Relaxed crystal structures

Sr3CaGa8(SeO3)16 (P1), relaxed in HSE06:
{"group": "P1", "cell": {"a": 8.211, "b": 15.594, "c": 9.035, "alpha": 81.29, "beta": 107.02, "gamma": 77.08}, "sites": [["Ca", "1a", 0.1623, 0.7515, 0.1622], ["Sr", "1a", 0.3406, 0.2515, 0.3364], ["Sr", "1a", 0.6592, 0.7499, 0.6622], ["Sr", "1a", 0.8413, 0.2502, 0.8347], ["Ga", "1a", 0.0021, -0.002, -0.0013], ["Ga", "1a", 0.2472, 0.5036, 0.2493], ["Ga", "1a", 0.1097, 0.7492, 0.6038], ["Ga", "1a", 0.3914, 0.2499, 0.8941], ["Ga", "1a", 0.4984, -0.0006, 0.5003], ["Ga", "1a", 0.7503, 0.5005, 0.751], ["Ga", "1a", 0.6092, 0.7508, 0.1071], ["Ga", "1a", 0.8914, 0.2498, 0.3941], ["Se", "1a", 0.0489, 0.3796, 0.609], ["Se", "1a", 0.4493, 0.6209, 0.8931], ["Se", "1a", 0.2359, 0.1195, 0.6788], ["Se", "1a", 0.2633, 0.8776, 0.8221], ["Se", "1a", 0.4247, 0.415, 0.6229], ["Se", "1a", 0.0733, 0.5887, 0.8795], ["Se", "1a", 0.1863, 0.9123, 0.3781], ["Se", "1a", 0.3157, 0.0835, 0.1185], ["Se", "1a", 0.5491, 0.3806, 0.1093], ["Se", "1a", 0.9491, 0.6221, 0.3897], ["Se", "1a", 0.7379, 0.1196, 0.1768], ["Se", "1a", 0.765, 0.8806, 0.321], ["Se", "1a", 0.9253, 0.4157, 0.1223], ["Se", "1a", 0.5701, 0.5897, 0.3766], ["Se", "1a", 0.6888, 0.9139, 0.8834], ["Se", "1a", 0.8133, 0.0828, 0.6175], ["O", "1a", 0.3455, 0.0315, 0.6257], ["O", "1a", 0.1518, 0.9667, 0.8713], ["O", "1a", 0.9424, 0.4688, 0.6612], ["O", "1a", 0.5579, 0.5323, 0.8412], ["O", "1a", 0.8376, 0.7933, 0.4855], ["O", "1a", 0.6627, 0.2059, 0.01], ["O", "1a", 0.1245, 0.2942, 0.7773], ["O", "1a", 0.3773, 0.7066, 0.7257], ["O", "1a", 0.3701, 0.3984, 0.4357], ["O", "1a", 0.1271, 0.6103, 0.0637], ["O", "1a", 0.0949, 0.1053, 0.0188], ["O", "1a", 0.4065, 0.8919, 0.4786], ["O", "1a", 0.1232, 0.6444, 0.5156], ["O", "1a", 0.3779, 0.353, 0.9899], ["O", "1a", 0.8612, 0.5853, 0.8508], ["O", "1a", 0.6375, 0.4165, 0.6522], ["O", "1a", 0.1885, 0.9147, 0.1902], ["O", "1a", 0.3129, 0.0805, 0.3064], ["O", "1a", 0.4069, 0.1443, 0.8056], ["O", "1a", 0.0936, 0.8557, 0.6879], ["O", "1a", 0.1681, 0.8046, 0.4143], ["O", "1a", 0.3355, 0.1906, 0.0807], ["O", "1a", 0.0236, 0.696, 0.773], ["O", "1a", 0.4715, 0.3062, 0.7227], ["O", "1a", 0.849, 0.0319, 0.1237], ["O", "1a", 0.6537, 0.9671, 0.3761], ["O", "1a", 0.4409, 0.4697, 0.161], ["O", "1a", 0.0547, 0.5325, 0.3377], ["O", "1a", 0.3296, 0.7924, 0.99], ["O", "1a", 0.1625, 0.2056, 0.5117], ["O", "1a", 0.6238, 0.2946, 0.2767], ["O", "1a", 0.8812, 0.7082, 0.2236], ["O", "1a", 0.871, 0.3957, 0.9372], ["O", "1a", 0.6266, 0.6053, 0.5644], ["O", "1a", 0.5916, 0.1062, 0.5204], ["O", "1a", 0.9113, 0.889, 0.9818], ["O", "1a", 0.6212, 0.6467, 0.0161], ["O", "1a", 0.8761, 0.3518, 0.4924], ["O", "1a", 0.3551, 0.591, 0.3434], ["O", "1a", 0.1367, 0.4191, 0.1488], ["O", "1a", 0.6865, 0.9174, 0.6939], ["O", "1a", 0.8142, 0.0795, 0.8065], ["O", "1a", 0.9077, 0.1454, 0.3029], ["O", "1a", 0.5941, 0.8574, 0.1904], ["O", "1a", 0.6625, 0.8081, 0.9194], ["O", "1a", 0.8345, 0.1896, 0.5794], ["O", "1a", 0.5261, 0.6986, 0.2785], ["O", "1a", 0.9761, 0.3076, 0.2273]]}

BaSr3Ga8(SeO3)16 (P1), relaxed in HSE06:
{"group": "P1", "cell": {"a": 8.29, "b": 15.81, "c": 9.038, "alpha": 81.24, "beta": 107.02, "gamma": 77.03}, "sites": [["Ba", "1a", 0.1563, 0.7484, 0.1657], ["Sr", "1a", 0.341, 0.2492, 0.3346], ["Sr", "1a", 0.66, 0.7491, 0.6691], ["Sr", "1a", 0.8397, 0.2508, 0.836], ["Ga", "1a", -0.0024, 0.0027, 0.0015], ["Ga", "1a", 0.253, 0.4962, 0.2505], ["Ga", "1a", 0.1065, 0.7521, 0.6076], ["Ga", "1a", 0.391, 0.2491, 0.8941], ["Ga", "1a", 0.5014, 0.0006, 0.4997], ["Ga", "1a", 0.7495, 0.4994, 0.7486], ["Ga", "1a", 0.6089, 0.75, 0.1047], ["Ga", "1a", 0.8912, 0.2492, 0.394], ["Se", "1a", 0.0489, 0.3773, 0.6087], ["Se", "1a", 0.4527, 0.6226, 0.8879], ["Se", "1a", 0.2382, 0.1213, 0.6772], ["Se", "1a", 0.261, 0.8815, 0.8216], ["Se", "1a", 0.4263, 0.4135, 0.6227], ["Se", "1a", 0.0757, 0.5823, 0.874], ["Se", "1a", 0.1852, 0.9213, 0.3862], ["Se", "1a", 0.3125, 0.084, 0.1175], ["Se", "1a", 0.5487, 0.3762, 0.1082], ["Se", "1a", 0.9535, 0.6205, 0.3932], ["Se", "1a", 0.736, 0.1214, 0.1794], ["Se", "1a", 0.7598, 0.8782, 0.3233], ["Se", "1a", 0.9256, 0.4128, 0.1235], ["Se", "1a", 0.5796, 0.5807, 0.3775], ["Se", "1a", 0.6826, 0.9195, 0.8806], ["Se", "1a", 0.8146, 0.0848, 0.6185], ["O", "1a", 0.348, 0.0352, 0.6238], ["O", "1a", 0.1546, 0.9667, 0.8798], ["O", "1a", 0.9421, 0.4649, 0.661], ["O", "1a", 0.5569, 0.5342, 0.8354], ["O", "1a", 0.838, 0.7949, 0.494], ["O", "1a", 0.6608, 0.206, 0.0114], ["O", "1a", 0.1252, 0.2929, 0.777], ["O", "1a", 0.371, 0.7064, 0.7182], ["O", "1a", 0.3709, 0.3934, 0.4379], ["O", "1a", 0.132, 0.5971, 0.062], ["O", "1a", 0.0924, 0.1075, 0.0206], ["O", "1a", 0.4058, 0.8959, 0.4821], ["O", "1a", 0.1214, 0.6549, 0.4982], ["O", "1a", 0.3759, 0.3485, 0.9947], ["O", "1a", 0.8646, 0.5818, 0.8454], ["O", "1a", 0.6369, 0.4157, 0.6514], ["O", "1a", 0.1822, 0.9242, 0.1968], ["O", "1a", 0.3161, 0.0817, 0.307], ["O", "1a", 0.4076, 0.1472, 0.8011], ["O", "1a", 0.0906, 0.8521, 0.7075], ["O", "1a", 0.1593, 0.8174, 0.4266], ["O", "1a", 0.3351, 0.1888, 0.0788], ["O", "1a", 0.0296, 0.6902, 0.7759], ["O", "1a", 0.4748, 0.3072, 0.728], ["O", "1a", 0.8441, 0.0349, 0.1257], ["O", "1a", 0.6522, 0.9663, 0.3743], ["O", "1a", 0.4438, 0.464, 0.1611], ["O", "1a", 0.0616, 0.5336, 0.3403], ["O", "1a", 0.3465, 0.7958, 0.9883], ["O", "1a", 0.1613, 0.2062, 0.5096], ["O", "1a", 0.6258, 0.2925, 0.2775], ["O", "1a", 0.8673, 0.7036, 0.2224], ["O", "1a", 0.8696, 0.3963, 0.9363], ["O", "1a", 0.6324, 0.6025, 0.5612], ["O", "1a", 0.5957, 0.1063, 0.5191], ["O", "1a", 0.9007, 0.8999, 0.9783], ["O", "1a", 0.6244, 0.6534, -0.0054], ["O", "1a", 0.8778, 0.3498, 0.4919], ["O", "1a", 0.3713, 0.5761, 0.353], ["O", "1a", 0.1375, 0.4131, 0.155], ["O", "1a", 0.6843, 0.921, 0.693], ["O", "1a", 0.8146, 0.0832, 0.8068], ["O", "1a", 0.9068, 0.1461, 0.3038], ["O", "1a", 0.5906, 0.8502, 0.2046], ["O", "1a", 0.6681, 0.8131, 0.9224], ["O", "1a", 0.8357, 0.1901, 0.5797], ["O", "1a", 0.5294, 0.6864, 0.2691], ["O", "1a", 0.9699, 0.3057, 0.223]]}
